Relaxed structures: amorphous Ca70Mg20Y10

A learned potential made each cell by melting and quenching, and DFT then relaxed it at 0 K.

A cell of the glass, with its volume free (Ca70Mg20Y10), relaxed in r2SCAN:
100
Lattice="15.6625 0 0 0 15.6625 0 0 0 15.6625" pbc="T T T"
Ca 6.692 10.349 0.323
Ca 5.095 13.531 0.257
Ca 14.424 13.98 0.374
Mg 1.641 11.444 0.658
Ca 3.901 8.386 0.813
Ca 4.729 1.789 1.07
Mg 13.605 10.889 1.112
Mg 11.08 13.924 1.11
Ca 8.102 0.006 1.16
Ca 2.408 4.921 1.36
Ca 10.146 10.278 1.499
Ca 0.299 8.35 1.653
Ca 1.997 14.639 1.672
Ca 11.454 1.769 1.998
Ca 6.105 5.361 2.064
Ca 0.109 2.015 2.349
Ca 13.477 5.179 2.363
Ca 9.859 6.404 2.402
Ca 7.728 12.588 3.185
Ca 3.751 11.304 3.328
Mg 12.103 12.22 3.425
Y 15.649 11.807 3.452
Ca 12.83 8.893 3.759
Ca 7.033 8.949 3.927
Mg 10.092 14.762 3.851
Ca 13.664 14.946 4.036
Ca 5.114 14.989 4.028
Ca 7.72 1.913 4.268
Ca 3.562 7.39 4.36
Ca 0.634 4.915 4.7
Ca 3.925 3.099 4.764
Ca 10.66 4 5.045
Ca 1.619 14.962 5.366
Ca 6.834 5.623 5.69
Mg 13.247 6.071 5.724
Ca 0.241 8.342 5.736
Ca 9.919 11.672 6.03
Ca 13.938 2.504 6.085
Ca 10.21 7.724 6.081
Ca 13.632 11.646 6.421
Mg 7.967 14.514 6.445
Ca 10.957 0.248 6.722
Ca 5.381 12.164 6.746
Ca 1.823 11.274 6.823
Mg 2.653 5.771 7.164
Mg 7.642 9.512 7.319
Ca 5.352 0.579 7.718
Y 4.736 8.301 7.725
Ca 1.824 2.27 7.888
Ca 8.417 2.783 7.942
Ca 14.563 14.847 8
Ca 13.152 8.479 8.349
Ca 11.586 4.76 8.536
Ca 15.236 5.194 8.513
Ca 4.965 4.408 8.913
Ca 8.234 6.44 8.881
Y 11.437 13.017 9.139
Ca 2.395 14.209 9.142
Y 7.744 12.195 9.241
Ca 1.49 8.174 9.341
Y 10.12 9.857 9.574
Y 8.624 15.36 9.763
Ca 15.245 11.423 9.967
Ca 12.046 0.997 10.151
Ca 3.764 10.877 10.544
Mg 5.478 14.217 10.469
Y 6.906 9.102 10.584
Mg 6.535 2.173 10.691
Mg 4.327 7.169 10.804
Mg 3.621 1.209 10.981
Ca 0.186 1.147 11.088
Ca 2.113 4.567 11.497
Ca 9.518 3.162 11.592
Ca 13.527 4.052 11.712
Ca 10.627 6.827 11.686
Ca 14.309 7.669 11.721
Mg 12.397 10.588 11.742
Y 6.844 5.544 12.006
Y 9.77 12.901 11.951
Ca 13.564 13.946 12.184
Y 6.426 11.965 12.71
Ca 2.427 13.919 13.044
Mg 4.941 2.999 13.112
Ca 9.318 9.823 13.249
Ca 6.792 15.634 13.183
Ca 2.102 7.984 13.326
Mg 5.505 8.57 13.348
Ca 15.338 10.809 13.777
Ca 10.595 0.228 13.879
Mg 3.614 10.926 14.15
Ca 1.935 1.911 14.348
Mg 4.579 5.66 14.423
Mg 11.842 11.983 14.494
Ca 13.903 1.705 14.58
Ca 15.299 5.312 14.671
Ca 11.29 4.551 14.799
Ca 7.794 3.31 14.993
Ca 8.091 7.036 14.975
Ca 12.482 8.166 15.06
Mg 8.683 12.876 15.052

A cell of the glass, with its volume free (Ca70Mg20Y10), relaxed in r2SCAN:
100
Lattice="15.6219 0 0 0 15.6219 0 0 0 15.6219" pbc="T T T"
Ca 10.363 4.475 0.139
Mg 12.567 7.116 0.081
Ca 0.629 7.444 0.252
Ca 8.82 0.415 0.385
Mg 7.106 3.569 0.364
Ca 9.617 8.816 0.667
Ca 4.28 6.047 1.08
Ca 12.421 0.775 1.246
Ca 10.824 12.698 1.199
Ca 1.989 11.138 1.538
Ca 13.638 9.851 1.949
Ca 14.626 13.497 2.041
Ca 6.208 9.287 2.202
Ca 4.577 13.672 2.224
Mg 15.612 1.407 2.266
Mg 7.725 6 2.448
Mg 3.021 1.176 2.454
Mg 14.126 6.584 2.668
Ca 1.279 4.508 3.06
Mg 7.071 0.233 3.22
Y 9.426 2.926 3.188
Y 10.891 6.591 3.337
Ca 5.6 3.241 3.464
Mg 10.448 10.034 3.591
Ca 13.053 3.544 3.671
Ca 1.494 8.068 3.791
Ca 7.941 12.472 3.892
Y 10.22 15.456 4.203
Ca 1.596 14.251 4.447
Ca 12.349 12.559 4.52
Mg 0.062 11.247 4.606
Ca 3.822 10.761 4.756
Ca 4.9 6.671 4.881
Ca 13.937 0.249 5.247
Ca 8.064 8.614 5.425
Ca 2.463 2.301 5.536
Mg 14.909 6.115 5.522
Y 8.681 5.002 5.592
Ca 12.903 8.843 5.68
Ca 4.95 15.13 6.016
Y 7.812 1.757 6.18
Mg 11.984 5.391 6.257
Y 11.056 2.338 6.637
Mg 8.364 14.296 6.841
Mg 5.371 3.97 6.952
Y 2.201 5.638 7.138
Ca 0.732 9.026 7.124
Ca 10.201 11.254 7.062
Ca 6.222 11.757 7.227
Ca 14.9 3.363 7.341
Mg 11.355 14.518 7.271
Ca 14.297 12.64 7.573
Ca 2.26 12.203 7.731
Mg 6.807 6.509 7.878
Ca 4.252 8.644 8.02
Ca 1.396 0.048 8.316
Ca 10.209 7.126 8.287
Mg 3.005 2.839 8.722
Y 8.729 4.032 8.82
Ca 14.011 6.761 8.863
Ca 13.596 0.61 9.404
Ca 6.027 1.838 9.549
Ca 7.602 9.305 9.485
Ca 9.639 0.619 9.619
Y 4.458 5.492 9.856
Ca 8.581 12.82 9.935
Ca 4.62 13.936 9.859
Mg 1.636 7.406 9.999
Ca 11.342 9.789 10.389
Ca 14.989 10.22 10.435
Ca 12.143 3.872 10.474
Ca 12.394 13.264 10.652
Ca 0.88 4.142 10.849
Mg 7.61 6.201 10.977
Ca 3.019 10.482 10.988
Y 0.65 13.627 11.246
Mg 5.395 8.149 11.605
Ca 2.971 1.004 11.898
Mg 6.107 11.576 11.868
Ca 8.602 3.249 12.504
Ca 10.672 6.661 12.566
Ca 14.44 6.96 12.605
Ca 7.02 15.251 12.561
Ca 14.958 1.32 12.874
Ca 11.315 0.843 13.027
Ca 5.157 3.799 12.957
Ca 2.746 6.667 13.044
Ca 8.416 9.655 12.972
Ca 9.915 12.984 13.278
Ca 3.742 13.194 13.633
Ca 12.394 10.081 13.902
Ca 0.548 10.786 13.889
Ca 13.679 13.625 14.103
Ca 7.098 6.586 14.433
Ca 4.482 9.623 14.574
Ca 2.065 3.271 15.136
Ca 5.129 0.892 15.525
Ca 14.091 4.111 15.487
Ca 7.069 12.383 15.486
Ca 1.41 15.08 15.471

A cell of the glass, with its volume free (Ca70Mg20Y10), relaxed in r2SCAN:
100
Lattice="15.6396 0 0 0 15.6396 0 0 0 15.6396" pbc="T T T"
Ca 3.153 0.51 0.047
Mg 6.897 9 0.168
Mg 3.787 12.764 0.216
Y 7.682 5.752 0.686
Ca 10.092 9.604 0.842
Ca 4.191 7.24 1.027
Ca 1.613 10.071 1.236
Ca 15.015 13.66 1.227
Ca 13.404 4.076 1.287
Mg 9.194 15.069 1.272
Ca 2.196 3.982 1.503
Ca 9.708 2.834 1.845
Ca 5.965 14.718 1.927
Ca 6.085 2.643 2.209
Ca 5.184 10.863 2.545
Ca 10.697 6.377 2.56
Ca 13.947 8.17 2.586
Ca 12.177 0.036 2.782
Ca 12.427 11.776 3.001
Mg 7.55 8.167 3.089
Ca 0.17 1.357 3.178
Ca 8.582 12.187 3.299
Ca 2.363 13.528 3.284
Mg 3.648 0.973 3.62
Y 1.646 6.98 3.824
Mg 15.461 11.322 3.974
Ca 5.312 5.411 4.075
Mg 14.979 4.663 4.195
Mg 4.675 8.387 4.448
Ca 8.641 0.547 4.634
Mg 2.347 10.04 4.718
Ca 8.622 4.783 4.942
Ca 12.056 3.044 5.079
Ca 10.516 9.323 5.057
Ca 2.466 3.655 5.294
Y 14.553 14.377 5.257
Ca 5.473 13.752 5.429
Y 12.751 6.553 5.74
Mg 15.211 8.733 5.678
Ca 10.807 13.427 5.992
Mg 2.042 0.165 6.15
Ca 5.571 1.868 6.403
Ca 7.241 8.188 6.565
Mg 7.972 11.641 6.707
Ca 1.622 12.458 6.736
Y 15.206 2.239 6.769
Y 0.062 5.848 7.117
Ca 13.552 11.218 7.072
Ca 3.453 6.871 7.205
Ca 4.644 10.562 7.302
Ca 12.248 0.596 7.892
Ca 10.044 6.32 7.966
Ca 9.234 2.74 8.083
Ca 6.288 4.942 8.427
Ca 8.083 14.817 8.407
Y 12.979 4.385 8.629
Ca 1.048 9.271 8.616
Ca 10.223 9.989 8.731
Ca 4.122 14.708 8.782
Y 13.356 7.914 8.912
Ca 2.588 3.002 9.002
Ca 15.433 14.419 8.992
Ca 11.471 13.235 9.773
Ca 6.857 11.673 10.117
Ca 7.714 7.857 10.498
Ca 14.802 2.057 10.577
Ca 0.738 6.109 10.688
Ca 4.189 8.437 10.675
Ca 2.708 11.875 10.665
Ca 5.944 1.67 10.876
Ca 14.372 11.048 10.977
Ca 10.871 1.966 11.287
Mg 4.455 5.092 11.273
Ca 11.134 6.351 11.422
Ca 2.074 0.128 11.863
Ca 7.96 4.544 12.17
Ca 9.062 14.207 12.333
Mg 14.039 7.889 12.361
Ca 10.845 10.156 12.502
Ca 13.597 14.523 12.53
Mg 1.214 9.261 12.705
Mg 7.395 10.068 12.925
Ca 5.169 13.877 12.876
Ca 13.582 4.338 13.082
Ca 1.795 3.632 13.158
Mg 3.029 6.86 13.462
Mg 6.017 7.187 13.497
Ca 1.197 12.691 13.821
Mg 9.019 7.503 13.876
Y 4.263 10.139 13.955
Ca 7.638 1.343 14.538
Ca 5.016 4.029 14.489
Mg 10.335 4.44 14.591
Ca 11.504 1.168 14.791
Ca 15.233 1.264 14.897
Y 12.109 7.114 14.902
Ca 13.949 10.331 14.916
Ca 0.25 6.73 15.241
Ca 11.362 13.086 15.239
Ca 7.453 12.329 15.317

A cell of the glass, with its volume free (Ca70Mg20Y10), relaxed in r2SCAN:
100
Lattice="15.6601 0 0 0 15.6601 0 0 0 15.6601" pbc="T T T"
Ca 14.392 10.373 0.062
Ca 0.486 13.804 0.207
Ca 11.748 3.56 0.281
Ca 5.518 6.267 0.358
Mg 6.048 14.812 0.372
Ca 9.349 6.656 0.48
Ca 13.482 6.922 0.59
Ca 0.436 3.979 0.866
Mg 9.265 12.942 0.861
Ca 6.236 2.542 1.07
Mg 2.499 0.964 1.165
Ca 14.293 0.813 1.322
Mg 3.441 13.242 1.613
Ca 4.316 9.65 1.684
Ca 11.062 10.004 1.762
Mg 11.265 15.484 2.25
Ca 1.379 7.369 2.523
Mg 9.252 2.973 2.702
Y 6.543 12.479 2.71
Ca 13.477 12.864 2.796
Y 8.038 15.564 2.79
Ca 1.04 11.096 2.982
Ca 3.613 4.096 3.21
Mg 14.23 5.29 3.426
Ca 7.819 9.101 3.451
Ca 7.092 5.462 3.595
Y 4.663 15.594 3.607
Ca 10.796 6.301 3.759
Ca 12.302 2.771 3.852
Y 1.372 14.608 3.988
Ca 13.856 8.715 4.066
Ca 9.99 12.674 4.2
Ca 0.537 2.49 4.273
Y 3.91 12.092 4.8
Y 6.869 2.29 5.182
Y 10.01 0.548 5.342
Ca 4.319 8.217 5.294
Ca 13.53 15.339 5.47
Ca 0.595 6.088 5.819
Mg 3.419 1.907 5.892
Y 6.964 14.465 5.887
Mg 1.309 9.771 6.115
Ca 10.777 9.447 6.306
Ca 13.837 11.684 6.335
Mg 12.6 6.418 6.534
Ca 7.126 10.909 6.626
Ca 10.023 3.931 6.81
Ca 7.844 7.02 6.76
Mg 1.209 12.811 6.894
Mg 3.814 14.569 6.918
Ca 13.836 3.345 7.043
Ca 4.598 4.757 7.196
Ca 0.91 0.496 7.426
Mg 14.429 8.626 7.595
Mg 5.488 1.277 7.913
Ca 10.181 13.28 7.86
Mg 8.408 1.01 8.058
Mg 1.434 3.808 8.097
Ca 3.868 11.106 8.26
Ca 2.058 7.465 8.632
Ca 11.722 0.842 8.662
Ca 14.21 13.855 9.191
Ca 10.37 7.128 9.405
Y 0.58 10.638 9.549
Ca 14.182 6.026 9.63
Ca 5.642 7.997 9.569
Ca 7.393 3.977 9.722
Ca 6.319 14.134 9.67
Ca 12.528 10.31 9.927
Ca 8.595 10.676 10.223
Ca 3.413 1.949 10.289
Ca 15.033 2.033 10.349
Ca 2.23 13.973 10.269
Ca 11.34 3.748 10.828
Ca 8.988 0.823 11.349
Ca 1.668 4.998 11.417
Mg 2.735 8.594 11.588
Ca 11.111 13.543 11.559
Ca 4.997 11.207 11.765
Ca 14.976 8.461 12.343
Ca 5.027 5.415 12.429
Ca 7.981 7.71 12.538
Ca 14.727 12.639 12.596
Ca 11.541 6.83 13.006
Ca 12.798 0.839 13.141
Ca 5.787 1.514 13.136
Ca 14.317 4.465 13.314
Ca 7.8 13.295 13.384
Ca 1.074 1.402 13.602
Ca 8.588 4.05 13.613
Ca 11.041 10.432 13.618
Ca 3.609 14.381 13.747
Mg 4.892 8.716 13.867
Ca 2.137 10.791 14.223
Ca 1.965 6.936 14.587
Mg 3.406 3.594 14.853
Ca 9.382 0.544 15.142
Mg 5.207 11.942 15.162
Y 12.164 13.57 15.248
Ca 7.726 10.001 15.46

A cell of the glass, with its volume free (Ca70Mg20Y10), relaxed in r2SCAN:
100
Lattice="15.6121 0 0 0 15.6121 0 0 0 15.6121" pbc="T T T"
Ca 2.702 2.665 0.026
Y 12.983 5.117 0.321
Ca 7.547 7.59 0.418
Ca 4.015 6.22 0.637
Mg 2.026 8.905 0.877
Mg 7.663 10.936 0.989
Ca 15.291 14.4 1.065
Ca 5.778 1.127 1.225
Ca 14.326 10.983 1.474
Mg 11.73 15.008 1.662
Mg 9.126 13.432 1.758
Mg 2.382 12.047 1.899
Ca 15.314 2.867 2.022
Y 5.637 13.285 1.976
Y 11.199 2.878 2.4
Mg 10.389 6.315 2.446
Ca 10.512 10.001 2.378
Mg 13.169 7.856 2.47
Y 4.924 9.87 2.478
Ca 7.441 4.202 2.648
Ca 2.492 15.575 2.937
Ca 0.714 6.424 2.996
Ca 8.884 0.263 3.908
Ca 3.251 3.698 3.91
Mg 4.344 7.023 3.93
Y 13.021 5.026 3.954
Ca 7.722 7.837 4.141
Ca 13.793 0.507 4.193
Ca 1.792 9.57 4.206
Ca 11.871 12.756 4.187
Ca 7.87 11.752 4.445
Mg 13.927 9.936 4.493
Ca 3.926 12.686 5
Ca 0.1 12.857 5.071
Ca 5.384 0.75 5.257
Mg 9.632 4.961 5.317
Ca 11.208 8.1 5.475
Ca 11.415 2.318 6.207
Ca 15.495 3.593 6.241
Ca 6.148 4.921 6.254
Mg 2.443 6.494 6.254
Ca 14.775 7.356 6.342
Ca 5.218 9.463 6.404
Ca 1.949 0.209 6.739
Mg 12.331 5.267 7.037
Ca 10.546 14.399 7.179
Ca 13.271 10.997 7.528
Ca 6.921 13.588 7.474
Ca 8.02 1.696 7.723
Ca 1.505 9.788 7.778
Ca 9.604 10.785 7.764
Ca 13.925 0.295 8.019
Ca 3.22 3.647 8.088
Ca 8.248 7.319 8.178
Ca 3.673 12.746 8.609
Ca 9.976 4.295 9.213
Ca 4.165 7.197 9.213
Ca 12.168 7.542 9.273
Ca 0.208 13.156 9.284
Ca 4.846 0.503 9.541
Ca 13.525 3.686 9.722
Ca 0.555 6.252 9.736
Mg 10.968 1.011 9.848
Ca 6.566 10.301 9.961
Ca 6.361 4.303 10.285
Ca 12.278 13.369 10.327
Ca 1.166 1.492 10.383
Ca 8.742 13.482 10.794
Ca 14.85 9.909 10.912
Ca 3.023 10.403 11.248
Ca 11.05 10.099 11.479
Mg 13.702 0.776 11.585
Ca 8.045 1.323 11.776
Y 5.322 13.216 11.943
Y 2.248 14.016 11.919
Ca 3.195 4.332 12.184
Ca 9.205 6.659 12.197
Y 13.351 6.789 12.658
Ca 5.447 7.543 12.741
Ca 11.233 3.43 12.759
Mg 10.98 15.324 12.854
Y 4.533 0.917 13.058
Ca 15.217 3.701 13.05
Ca 1.518 7.584 13.212
Ca 14.296 13.559 13.196
Ca 8.005 10.466 13.363
Mg 0.864 0.59 13.848
Mg 13.526 10.158 13.854
Ca 6.581 3.975 14.232
Ca 1.106 11.308 14.312
Ca 7.415 14.107 14.484
Ca 4.649 10.799 14.723
Ca 11.114 12.455 14.846
Ca 13.155 1.345 15.033
Ca 11.118 8.202 15.054
Y 3.271 14.241 15.151
Ca 9.339 1.307 15.548
Mg 9.717 4.834 15.485
Mg 0.74 5.413 15.538
Mg 14.758 7.953 15.535

A cell of the glass, with its volume free (Ca70Mg20Y10), relaxed in r2SCAN:
100
Lattice="15.6511 0 0 0 15.6511 0 0 0 15.6511" pbc="T T T"
Ca 12.385 11.892 0.082
Y 1.964 0.872 0.334
Y 14.617 3.257 0.424
Mg 7.395 14.736 0.406
Ca 0.926 12.725 0.744
Mg 7.808 4.348 1.2
Ca 12.585 6.247 1.236
Ca 3.065 9.558 1.226
Ca 8.146 11.444 1.298
Ca 4.434 13.496 1.475
Ca 5.325 1.782 1.743
Ca 0.649 6.448 1.757
Ca 4.689 6.059 2.012
Mg 8.825 1.505 2.095
Ca 8.189 7.542 2.287
Y 12.152 1.55 2.409
Mg 15.291 1.034 2.765
Ca 11.284 9.572 2.764
Ca 15.072 10.043 2.954
Ca 10.839 13.819 3.012
Mg 14.283 13.768 2.965
Ca 2.182 3.346 3.223
Ca 10.248 4.613 3.692
Mg 2.312 11.582 3.848
Ca 7.362 14.257 3.796
Ca 2.26 15.27 3.834
Ca 5.541 10.411 3.899
Mg 6.833 3.998 4.004
Ca 14.223 3.993 4.068
Ca 2.369 8.086 4.705
Mg 4.408 13.35 5.135
Ca 13.027 7.453 5.256
Ca 8.94 10.822 5.255
Ca 9.523 1.37 5.426
Ca 12.851 11.703 5.352
Ca 6.277 7.17 5.546
Ca 5.447 1.181 5.608
Ca 13.456 0.291 5.671
Ca 3.998 4.678 6.181
Ca 0.496 13.144 6.162
Ca 1.261 2.097 6.769
Ca 12.015 3.752 7.03
Ca 9.574 6.854 6.973
Ca 10.406 13.927 6.976
Ca 0.385 5.779 7.091
Y 7.652 3.815 7.155
Ca 3.574 10.886 7.226
Ca 15.476 9.578 7.382
Ca 6.717 13.533 7.439
Mg 3.436 7.6 7.905
Ca 11.26 9.852 8.109
Ca 3.296 14.857 8.108
Ca 6.973 9.687 8.177
Mg 15.356 15.478 8.519
Y 4.834 2.612 8.915
Y 8.051 0.88 9.131
Y 6.234 5.979 9.163
Ca 13.441 12.69 9.159
Ca 13.045 6.737 9.348
Ca 11.761 0.834 9.553
Ca 9.257 12.36 9.938
Ca 14.741 3.212 10
Ca 1.472 12.26 10.007
Ca 9.844 4.358 10.064
Ca 2.601 5.236 10.208
Mg 1.942 1.375 10.31
Ca 5.419 12.44 10.813
Mg 5.075 0.232 10.944
Ca 4.468 8.781 10.865
Ca 0.469 8.519 11.026
Ca 8.78 8.117 11.117
Y 6.852 2.986 11.611
Ca 14.966 15.318 11.643
Ca 12.222 9.862 11.834
Mg 5.454 5.853 12.262
Ca 11.649 13.977 12.294
Mg 9.826 1.997 12.449
Ca 7.834 15.004 12.49
Ca 3.581 2.82 12.743
Ca 12.025 5.798 12.918
Ca 14.962 12.053 12.998
Ca 2.62 14.516 12.989
Y 12.904 2.182 13.155
Ca 15.511 5.272 13.205
Mg 0.526 2.069 13.316
Ca 2.802 10.823 13.485
Ca 8.881 11.566 13.451
Ca 8.412 5.436 13.802
Ca 2.922 6.977 14.076
Mg 5.711 12.645 14.224
Mg 5.176 0.381 14.328
Ca 6.252 8.8 14.543
Mg 7.728 2.055 14.778
Ca 14.83 8.836 14.841
Mg 5.452 4.261 14.91
Ca 10.333 8.519 14.932
Ca 10.469 15.492 15.245
Ca 14.155 15.309 15.416
Y 10.792 3.383 15.567
Mg 2.311 4.053 15.591
